Relaxed structures from a DFT study of the step SiH2Cl2(g) → SiHCl2* + H* (at two bonded surface atoms (bare Si and bare Si)) on otherwise H-covered Si(110)

They can include metastable forms, forms that only their symmetry keeps from distorting, and reference structures, such as a clean host or a free molecule. Many lattices were held, and may come from another functional. Learned potentials proposed many of the starting structures, and made any amorphous part.

A slab (2 Cl, 24 H and 61 Si atoms), relaxed in r2SCAN+rVV10 with the first 24 atoms held:
87
Lattice="11.5311 0 0 0 10.8716 0 0 0 22" pbc="T T F"
H 0 0.499 4.75
H 3.844 0.499 4.75
H 7.687 0.499 4.75
H 1.922 3.578 4.75
H 5.766 3.578 4.75
H 9.609 3.578 4.75
H 0 5.934 4.75
H 3.844 5.934 4.75
H 7.687 5.934 4.75
H 1.922 9.014 4.75
H 5.766 9.014 4.75
H 9.609 9.014 4.75
Si 0 1.359 5.967
Si 3.844 1.359 5.967
Si 7.687 1.359 5.967
Si 1.922 2.718 5.967
Si 5.766 2.718 5.967
Si 9.609 2.718 5.967
Si 0 6.795 5.967
Si 3.844 6.795 5.967
Si 7.687 6.795 5.967
Si 1.922 8.154 5.967
Si 5.766 8.154 5.967
Si 9.609 8.154 5.967
Si 3.843 0.002 7.888
Si 1.924 4.076 7.88
Si 5.763 4.076 7.88
Si 9.609 4.08 7.876
Si 0.002 5.434 7.877
Si 3.843 5.436 7.881
Si 7.685 5.434 7.878
Si 1.924 9.514 7.877
Si 5.763 9.514 7.877
Si 9.609 9.515 7.878
Si 0.001 10.87 7.876
Si 7.686 10.869 7.875
Si 0.001 1.36 9.789
Si 3.843 1.354 9.821
Si 7.684 1.36 9.788
Si 1.925 2.717 9.799
Si 5.761 2.717 9.799
Si 9.608 2.713 9.786
Si 0.001 6.797 9.792
Si 3.844 6.794 9.801
Si 7.685 6.798 9.792
Si 1.924 8.155 9.794
Si 5.763 8.156 9.794
Si 9.609 8.154 9.794
Si 7.69 0.005 11.706
Si 11.528 0.004 11.706
Si 1.923 4.077 11.715
Si 5.764 4.078 11.715
Si 9.608 4.074 11.698
Si 3.843 5.444 11.729
Si 7.689 5.43 11.703
Si 11.528 5.429 11.702
Si 1.913 9.511 11.715
Si 5.773 9.511 11.716
Si 9.608 9.513 11.711
Si 3.843 10.859 11.753
Si 7.696 1.368 13.615
Si 11.523 1.367 13.616
Si 1.912 2.715 13.629
Si 5.775 2.715 13.629
Si 9.61 2.717 13.609
Si 3.842 6.823 13.642
Si 7.697 6.787 13.614
Si 11.518 6.785 13.612
Si 1.896 8.136 13.616
Si 5.787 8.137 13.617
Si 9.608 8.14 13.618
Si 3.844 1.378 13.665
H 7.729 0.474 14.809
H 11.492 0.477 14.812
H 1.911 3.6 14.83
H 5.773 3.598 14.833
H 9.61 3.592 14.821
H 7.696 5.916 14.828
H 11.52 5.915 14.827
H 1.829 9.019 14.819
H 5.849 9.02 14.821
H 9.611 9.005 14.837
H 3.843 5.95 14.854
Si 3.842 0.328 15.788
H 3.82 9.726 15.839
Cl 5.507 0.913 16.843
Cl 2.2 0.964 16.852

A slab (2 Cl, 24 H and 61 Si atoms), relaxed in rev-vdW-DF2 with the first 24 atoms held:
87
Lattice="11.5311 0 0 0 10.8716 0 0 0 22" pbc="T T F"
H 0 0.499 4.75
H 3.844 0.499 4.75
H 7.687 0.499 4.75
H 1.922 3.578 4.75
H 5.766 3.578 4.75
H 9.609 3.578 4.75
H 0 5.934 4.75
H 3.844 5.934 4.75
H 7.687 5.934 4.75
H 1.922 9.014 4.75
H 5.766 9.014 4.75
H 9.609 9.014 4.75
Si 0 1.359 5.967
Si 3.844 1.359 5.967
Si 7.687 1.359 5.967
Si 1.922 2.718 5.967
Si 5.766 2.718 5.967
Si 9.609 2.718 5.967
Si 0 6.795 5.967
Si 3.844 6.795 5.967
Si 7.687 6.795 5.967
Si 1.922 8.154 5.967
Si 5.766 8.154 5.967
Si 9.609 8.154 5.967
Si 0.001 0.001 7.889
Si 3.844 0.005 7.901
Si 7.686 0 7.888
Si 1.924 4.073 7.893
Si 5.762 4.073 7.893
Si 9.609 4.077 7.889
Si 0.002 5.438 7.891
Si 3.843 5.439 7.894
Si 7.685 5.437 7.891
Si 1.924 9.511 7.89
Si 5.763 9.511 7.891
Si 9.609 9.511 7.891
Si 0.001 1.357 9.814
Si 3.843 1.35 9.846
Si 7.685 1.357 9.813
Si 1.924 2.718 9.823
Si 5.761 2.718 9.823
Si 9.608 2.715 9.811
Si 0.001 6.796 9.817
Si 3.843 6.792 9.826
Si 7.685 6.796 9.817
Si 1.924 8.159 9.82
Si 5.762 8.158 9.82
Si 9.609 8.156 9.819
Si 7.69 0.009 11.744
Si 11.528 0.009 11.744
Si 1.922 4.074 11.75
Si 9.608 4.07 11.736
Si 7.689 5.434 11.74
Si 11.527 5.433 11.738
Si 9.609 9.509 11.75
Si 5.764 4.074 11.751
Si 3.843 5.446 11.764
Si 1.913 9.508 11.754
Si 5.773 9.508 11.754
Si 3.843 10.863 11.793
Si 3.843 1.381 13.718
Si 7.696 1.363 13.67
Si 11.522 1.364 13.671
Si 1.91 2.724 13.683
Si 5.777 2.723 13.683
Si 9.609 2.723 13.666
Si 3.842 6.814 13.694
Si 7.698 6.781 13.668
Si 11.518 6.779 13.667
Si 1.897 8.137 13.669
Si 5.787 8.138 13.67
Si 9.609 8.145 13.674
H 7.729 0.453 14.866
H 11.492 0.455 14.868
H 1.909 3.629 14.886
H 5.778 3.626 14.888
H 9.609 3.616 14.88
H 3.843 5.921 14.909
H 7.696 5.891 14.884
H 11.52 5.889 14.883
H 1.835 9.035 14.877
H 5.847 9.037 14.878
H 9.61 9.029 14.895
Si 3.843 0.327 15.851
H 3.832 9.713 15.923
Cl 5.515 0.945 16.914
Cl 2.183 0.969 16.919

A slab (2 Cl, 24 H and 61 Si atoms), relaxed in PBEsol with the first 24 atoms held:
87
Lattice="11.5311 0 0 0 10.8716 0 0 0 22" pbc="T T F"
H 0 0.499 4.75
H 3.844 0.499 4.75
H 7.687 0.499 4.75
H 1.922 3.578 4.75
H 5.766 3.578 4.75
H 9.609 3.578 4.75
H 0 5.934 4.75
H 3.844 5.934 4.75
H 7.687 5.934 4.75
H 1.922 9.014 4.75
H 5.766 9.014 4.75
H 9.609 9.014 4.75
Si 0 1.359 5.967
Si 3.844 1.359 5.967
Si 7.687 1.359 5.967
Si 1.922 2.718 5.967
Si 5.766 2.718 5.967
Si 9.609 2.718 5.967
Si 0 6.795 5.967
Si 3.844 6.795 5.967
Si 7.687 6.795 5.967
Si 1.922 8.154 5.967
Si 5.766 8.154 5.967
Si 9.609 8.154 5.967
Si 3.843 0.002 7.888
Si 1.924 4.076 7.88
Si 5.763 4.075 7.88
Si 9.609 4.079 7.876
Si 0.002 5.435 7.878
Si 3.843 5.436 7.88
Si 7.685 5.434 7.878
Si 1.924 9.514 7.877
Si 5.763 9.514 7.877
Si 9.609 9.514 7.878
Si 0.001 10.87 7.876
Si 7.686 10.87 7.876
Si 0.001 1.36 9.79
Si 3.843 1.354 9.82
Si 7.684 1.36 9.789
Si 1.924 2.717 9.799
Si 5.761 2.717 9.799
Si 9.608 2.714 9.788
Si 0.001 6.798 9.793
Si 3.843 6.793 9.8
Si 7.685 6.798 9.793
Si 1.924 8.155 9.794
Si 5.762 8.155 9.794
Si 9.609 8.153 9.794
Si 7.689 0.005 11.707
Si 11.527 0.005 11.708
Si 1.923 4.077 11.715
Si 5.764 4.077 11.716
Si 9.608 4.075 11.7
Si 3.843 5.443 11.727
Si 7.688 5.432 11.705
Si 11.529 5.43 11.704
Si 1.913 9.511 11.714
Si 5.772 9.511 11.715
Si 9.608 9.513 11.712
Si 3.843 10.86 11.751
Si 7.695 1.367 13.618
Si 11.523 1.367 13.618
Si 1.911 2.716 13.63
Si 5.776 2.715 13.631
Si 9.609 2.717 13.611
Si 3.842 6.82 13.638
Si 7.696 6.79 13.616
Si 11.52 6.788 13.615
Si 1.9 8.137 13.616
Si 5.783 8.139 13.618
Si 9.609 8.142 13.619
Si 3.843 1.381 13.659
H 7.721 0.471 14.828
H 11.5 0.473 14.83
H 1.911 3.607 14.844
H 5.775 3.605 14.847
H 9.61 3.599 14.834
H 7.695 5.91 14.841
H 11.521 5.909 14.84
H 1.85 9.028 14.833
H 5.83 9.031 14.834
H 9.61 9.016 14.848
H 3.843 5.938 14.861
Si 3.842 0.323 15.778
H 3.822 9.703 15.829
Cl 5.511 0.913 16.838
Cl 2.195 0.96 16.846
